Relaxed crystal structures

RbCdInSe3 (C2/c), relaxed in r2SCAN+rVV10:
{"group": "C2/c", "cell": {"a": 11.701, "b": 11.701, "c": 22.236, "beta": 97.53}, "sites": [["Rb", "8f", 0.9179, 0.1882, 0.4206], ["Rb", "8f", 0.667, 0.9374, 0.4206], ["Cd", "4e", 0, 0.0608, 0.25], ["Cd", "4e", 0, 0.5646, 0.25], ["Cd", "8f", 0.2481, 0.8127, 0.2499], ["In", "8f", 0.0335, 0.8127, 0.3843], ["In", "8f", 0.2833, 0.0626, 0.3838], ["Se", "8f", 0.8839, 0.9474, 0.3244], ["Se", "8f", 0.1532, 0.6781, 0.3244], ["Se", "8f", 0.134, 0.1971, 0.3241], ["Se", "8f", 0.4029, 0.9283, 0.3241], ["Se", "8f", 0.1763, 0.9377, 0.4555], ["Se", "8f", 0.9262, 0.6875, 0.4554]]}

KCdInSe3 (Cc), relaxed in r2SCAN+rVV10:
{"group": "Cc", "cell": {"a": 11.644, "b": 11.646, "c": 21.463, "beta": 97.78}, "sites": [["K", "4a", 0.934, 0.1741, 0.418], ["K", "4a", 0.6843, 0.9233, 0.4165], ["K", "4a", 0.0994, 0.7972, 0.5811], ["K", "4a", 0.3507, 0.0499, 0.5796], ["Cd", "4a", 0.0023, 0.0603, 0.2413], ["Cd", "4a", 0.0055, 0.5649, 0.2563], ["Cd", "4a", 0.2509, 0.8128, 0.2488], ["Cd", "4a", 0.7556, 0.1878, 0.7489], ["In", "4a", 0.035, 0.8186, 0.3892], ["In", "4a", 0.2821, 0.0656, 0.3887], ["In", "4a", 0.9645, 0.1935, 0.6082], ["In", "4a", 0.7125, 0.9405, 0.6092], ["Se", "4a", 0.8887, 0.9514, 0.3213], ["Se", "4a", 0.1606, 0.6819, 0.3315], ["Se", "4a", 0.1328, 0.1952, 0.3213], ["Se", "4a", 0.4042, 0.9262, 0.3309], ["Se", "4a", 0.1192, 0.0569, 0.6659], ["Se", "4a", 0.852, 0.3264, 0.676], ["Se", "4a", 0.8635, 0.801, 0.6668], ["Se", "4a", 0.5969, 0.0701, 0.6766], ["Se", "4a", 0.1583, 0.9608, 0.4636], ["Se", "4a", 0.9078, 0.7109, 0.4609], ["Se", "4a", 0.8016, 0.0853, 0.5365], ["Se", "4a", 0.0512, 0.3365, 0.5342]]}

KTlCdSe3 (Cc), relaxed in r2SCAN+rVV10:
{"group": "Cc", "cell": {"a": 11.758, "b": 11.759, "c": 21.456, "beta": 97.91}, "sites": [["K", "4a", 0.935, 0.1702, 0.417], ["K", "4a", 0.686, 0.9205, 0.4153], ["K", "4a", 0.1006, 0.7951, 0.5808], ["K", "4a", 0.3514, 0.0472, 0.5789], ["Cd", "4a", 0.0007, 0.0611, 0.2394], ["Cd", "4a", 0.0042, 0.5631, 0.2565], ["Cd", "4a", 0.2508, 0.8124, 0.2479], ["Cd", "4a", 0.7531, 0.1883, 0.748], ["Tl", "4a", 0.0341, 0.8183, 0.3885], ["Tl", "4a", 0.2806, 0.0647, 0.3888], ["Tl", "4a", 0.9629, 0.1944, 0.6071], ["Tl", "4a", 0.7102, 0.9404, 0.6076], ["Se", "4a", 0.8846, 0.9537, 0.3178], ["Se", "4a", 0.1619, 0.6793, 0.3297], ["Se", "4a", 0.1279, 0.197, 0.3192], ["Se", "4a", 0.4051, 0.9225, 0.3307], ["Se", "4a", 0.1206, 0.0553, 0.6658], ["Se", "4a", 0.849, 0.3299, 0.6778], ["Se", "4a", 0.864, 0.7982, 0.6654], ["Se", "4a", 0.5924, 0.0728, 0.6771], ["Se", "4a", 0.1492, 0.9681, 0.4662], ["Se", "4a", 0.9001, 0.7184, 0.4629], ["Se", "4a", 0.7914, 0.0935, 0.5329], ["Se", "4a", 0.0403, 0.3446, 0.5299]]}

RbTlCdSe3 (Cc), relaxed in r2SCAN+rVV10:
{"group": "Cc", "cell": {"a": 11.831, "b": 11.833, "c": 22.178, "beta": 97.62}, "sites": [["Rb", "4a", 0.931, 0.1751, 0.419], ["Rb", "4a", 0.6819, 0.9261, 0.4176], ["Rb", "4a", 0.0964, 0.7995, 0.5784], ["Rb", "4a", 0.347, 0.0506, 0.5766], ["Cd", "4a", 0.0016, 0.0622, 0.2417], ["Cd", "4a", 0.0041, 0.5634, 0.2542], ["Cd", "4a", 0.2518, 0.8131, 0.248], ["Cd", "4a", 0.7529, 0.1876, 0.7479], ["Tl", "4a", 0.0327, 0.8178, 0.382], ["Tl", "4a", 0.2804, 0.0651, 0.3825], ["Tl", "4a", 0.9659, 0.1923, 0.6136], ["Tl", "4a", 0.7137, 0.9394, 0.6139], ["Se", "4a", 0.8836, 0.9534, 0.316], ["Se", "4a", 0.1598, 0.6794, 0.3248], ["Se", "4a", 0.1288, 0.1984, 0.3176], ["Se", "4a", 0.4051, 0.9243, 0.3261], ["Se", "4a", 0.1216, 0.0539, 0.6708], ["Se", "4a", 0.8495, 0.3281, 0.6795], ["Se", "4a", 0.8665, 0.7985, 0.6701], ["Se", "4a", 0.5942, 0.0728, 0.6786], ["Se", "4a", 0.1568, 0.9588, 0.4576], ["Se", "4a", 0.9077, 0.7095, 0.4553], ["Se", "4a", 0.8039, 0.0835, 0.5408], ["Se", "4a", 0.0532, 0.3338, 0.5384]]}

RbTlCdTe3 (Cc), relaxed in r2SCAN+rVV10:
{"group": "Cc", "cell": {"a": 12.675, "b": 12.676, "c": 23.481, "beta": 97.64}, "sites": [["Rb", "4a", 0.932, 0.172, 0.419], ["Rb", "4a", 0.683, 0.9242, 0.4162], ["Rb", "4a", 0.0983, 0.7957, 0.5794], ["Rb", "4a", 0.3495, 0.0472, 0.5758], ["Cd", "4a", 0, 0.0626, 0.2387], ["Cd", "4a", 0.003, 0.564, 0.2569], ["Cd", "4a", 0.2503, 0.814, 0.2478], ["Cd", "4a", 0.7515, 0.1875, 0.7477], ["Tl", "4a", 0.0304, 0.8203, 0.3819], ["Tl", "4a", 0.277, 0.0663, 0.3835], ["Tl", "4a", 0.964, 0.1938, 0.613], ["Tl", "4a", 0.7108, 0.9393, 0.6134], ["Te", "4a", 0.8817, 0.9557, 0.3139], ["Te", "4a", 0.1602, 0.6804, 0.3259], ["Te", "4a", 0.1253, 0.1985, 0.3163], ["Te", "4a", 0.4033, 0.9233, 0.3278], ["Te", "4a", 0.1217, 0.0538, 0.669], ["Te", "4a", 0.8487, 0.3298, 0.6808], ["Te", "4a", 0.8647, 0.7961, 0.6684], ["Te", "4a", 0.5914, 0.0719, 0.6798], ["Te", "4a", 0.1497, 0.964, 0.4597], ["Te", "4a", 0.9015, 0.7158, 0.4562], ["Te", "4a", 0.7977, 0.0878, 0.5396], ["Te", "4a", 0.0471, 0.3383, 0.5361]]}

CsTlCdTe3 (Cc), relaxed in r2SCAN+rVV10:
{"group": "Cc", "cell": {"a": 12.662, "b": 12.661, "c": 24.626, "beta": 97.37}, "sites": [["Cs", "4a", 0.928, 0.1794, 0.421], ["Cs", "4a", 0.6793, 0.9315, 0.4202], ["Cs", "4a", 0.0921, 0.8056, 0.5747], ["Cs", "4a", 0.3415, 0.0555, 0.5726], ["Cd", "4a", 0.0031, 0.0629, 0.2434], ["Cd", "4a", 0.0044, 0.5623, 0.251], ["Cd", "4a", 0.2537, 0.813, 0.2473], ["Cd", "4a", 0.7531, 0.1877, 0.7469], ["Tl", "4a", 0.033, 0.8158, 0.3737], ["Tl", "4a", 0.2821, 0.0643, 0.3755], ["Tl", "4a", 0.97, 0.1908, 0.6202], ["Tl", "4a", 0.7182, 0.9387, 0.6195], ["Te", "4a", 0.8819, 0.9534, 0.3132], ["Te", "4a", 0.1605, 0.6763, 0.3183], ["Te", "4a", 0.1297, 0.2005, 0.3158], ["Te", "4a", 0.408, 0.9232, 0.3207], ["Te", "4a", 0.1251, 0.0512, 0.6759], ["Te", "4a", 0.8491, 0.3286, 0.6807], ["Te", "4a", 0.8715, 0.7976, 0.6741], ["Te", "4a", 0.5951, 0.0751, 0.6787], ["Te", "4a", 0.1665, 0.9473, 0.4484], ["Te", "4a", 0.9187, 0.6991, 0.4473], ["Te", "4a", 0.8185, 0.0731, 0.5474], ["Te", "4a", 0.0675, 0.322, 0.5458]]}

CsTlCdTe2Se (Cc), relaxed in r2SCAN+rVV10:
{"group": "Cc", "cell": {"a": 12.44, "b": 12.441, "c": 23.879, "beta": 97.47}, "sites": [["Cs", "4a", 0.934, 0.1724, 0.431], ["Cs", "4a", 0.6858, 0.9255, 0.4293], ["Cs", "4a", 0.0932, 0.7992, 0.564], ["Cs", "4a", 0.3428, 0.049, 0.5612], ["Cd", "4a", 0.0004, 0.0634, 0.2395], ["Cd", "4a", 0.0032, 0.5618, 0.2534], ["Cd", "4a", 0.2518, 0.8129, 0.2466], ["Cd", "4a", 0.7501, 0.1879, 0.7461], ["Tl", "4a", 0.0289, 0.8189, 0.3772], ["Tl", "4a", 0.2773, 0.0664, 0.3786], ["Tl", "4a", 0.964, 0.1939, 0.6153], ["Tl", "4a", 0.7116, 0.9407, 0.6148], ["Te", "4a", 0.8773, 0.9581, 0.3134], ["Te", "4a", 0.1616, 0.6766, 0.3229], ["Te", "4a", 0.1225, 0.203, 0.3168], ["Te", "4a", 0.407, 0.9206, 0.3257], ["Te", "4a", 0.1237, 0.0514, 0.6697], ["Te", "4a", 0.844, 0.3336, 0.6788], ["Te", "4a", 0.8678, 0.795, 0.6677], ["Te", "4a", 0.5871, 0.0775, 0.6762], ["Se", "4a", 0.1579, 0.9527, 0.4465], ["Se", "4a", 0.91, 0.7047, 0.4446], ["Se", "4a", 0.8105, 0.0788, 0.5487], ["Se", "4a", 0.0593, 0.3277, 0.5461]]}

RbTlCdS3 (Cc), relaxed in r2SCAN+rVV10:
{"group": "Cc", "cell": {"a": 11.366, "b": 11.366, "c": 21.405, "beta": 97.63}, "sites": [["Rb", "4a", 0.931, 0.1781, 0.419], ["Rb", "4a", 0.6819, 0.9287, 0.4184], ["Rb", "4a", 0.0966, 0.8031, 0.5803], ["Rb", "4a", 0.3467, 0.0539, 0.5794], ["Cd", "4a", 0.0048, 0.0624, 0.2449], ["Cd", "4a", 0.0066, 0.5626, 0.2536], ["Cd", "4a", 0.2552, 0.8126, 0.2493], ["Cd", "4a", 0.7555, 0.1877, 0.7492], ["Tl", "4a", 0.0368, 0.8161, 0.384], ["Tl", "4a", 0.2853, 0.0642, 0.3844], ["Tl", "4a", 0.9694, 0.1912, 0.6144], ["Tl", "4a", 0.7177, 0.9392, 0.6145], ["S", "4a", 0.8886, 0.9498, 0.3182], ["S", "4a", 0.1597, 0.6803, 0.3245], ["S", "4a", 0.1353, 0.1964, 0.3195], ["S", "4a", 0.4066, 0.9266, 0.3256], ["S", "4a", 0.1221, 0.0554, 0.6739], ["S", "4a", 0.8541, 0.325, 0.6802], ["S", "4a", 0.8685, 0.8016, 0.6731], ["S", "4a", 0.6001, 0.0715, 0.6792], ["S", "4a", 0.1649, 0.9539, 0.4576], ["S", "4a", 0.9155, 0.7044, 0.4561], ["S", "4a", 0.8118, 0.0792, 0.5425], ["S", "4a", 0.0611, 0.3292, 0.5409]]}

RbTlCdSe3 (C2), relaxed in r2SCAN+rVV10:
{"group": "C2", "cell": {"a": 11.832, "b": 11.829, "c": 22.184, "beta": 97.64}, "sites": [["Rb", "4c", 0.93, 0.1751, 0.1694], ["Rb", "4c", 0.6791, 0.9238, 0.1712], ["Rb", "4c", 0.0949, 0.7998, 0.3289], ["Rb", "4c", 0.3444, 0.0487, 0.3303], ["Cd", "2a", 0, 0.0599, 0], ["Cd", "2a", 0, 0.562, 0], ["Cd", "4c", 0.2505, 0.8106, 0.0064], ["Cd", "2b", 0, 0.9361, 0.5], ["Cd", "2b", 0, 0.4354, 0.5], ["Cd", "4c", 0.752, 0.1853, 0.5064], ["Tl", "4c", 0.0284, 0.8143, 0.1346], ["Tl", "4c", 0.2813, 0.0666, 0.1341], ["Tl", "4c", 0.9616, 0.1889, 0.366], ["Tl", "4c", 0.7142, 0.9415, 0.3655], ["Se", "4c", 0.8763, 0.9468, 0.0684], ["Se", "4c", 0.1524, 0.6729, 0.0773], ["Se", "4c", 0.1318, 0.2019, 0.0692], ["Se", "4c", 0.4079, 0.9278, 0.0778], ["Se", "4c", 0.1142, 0.0475, 0.423], ["Se", "4c", 0.8423, 0.3216, 0.4319], ["Se", "4c", 0.8691, 0.8026, 0.4219], ["Se", "4c", 0.5969, 0.077, 0.4304], ["Se", "4c", 0.1556, 0.9581, 0.2074], ["Se", "4c", 0.9057, 0.7082, 0.2097], ["Se", "4c", 0.8018, 0.0835, 0.2904], ["Se", "4c", 0.0517, 0.3322, 0.2928]]}

RbTlCdSe3 (Cmcm), relaxed in r2SCAN+rVV10:
{"group": "Cmcm", "cell": {"a": 4.177, "b": 14.825, "c": 11.424}, "sites": [["Rb", "4c", 0, 0.7436, 0.25], ["Tl", "4a", 0, 0, 0], ["Cd", "4c", 0, 0.4575, 0.25], ["Se", "8f", 0, 0.373, 0.0466], ["Se", "4c", 0, 0.0653, 0.25]]}

RbTlCdSe3 (C2/c), relaxed in r2SCAN+rVV10:
{"group": "C2/c", "cell": {"a": 11.819, "b": 11.818, "c": 22.334, "beta": 97.82}, "sites": [["Rb", "8f", 0.9248, 0.1788, 0.4195], ["Rb", "8f", 0.6755, 0.9299, 0.4206], ["Cd", "4e", 0, 0.0605, 0.25], ["Cd", "4e", 0, 0.5606, 0.25], ["Cd", "8f", 0.2509, 0.8103, 0.2533], ["Tl", "8f", 0.0315, 0.812, 0.3829], ["Tl", "8f", 0.283, 0.0635, 0.3835], ["Se", "8f", 0.8785, 0.9472, 0.3197], ["Se", "8f", 0.1546, 0.6723, 0.3244], ["Se", "8f", 0.1315, 0.2003, 0.3214], ["Se", "8f", 0.4079, 0.9251, 0.326], ["Se", "8f", 0.1654, 0.9475, 0.4567], ["Se", "8f", 0.9169, 0.6983, 0.458]]}
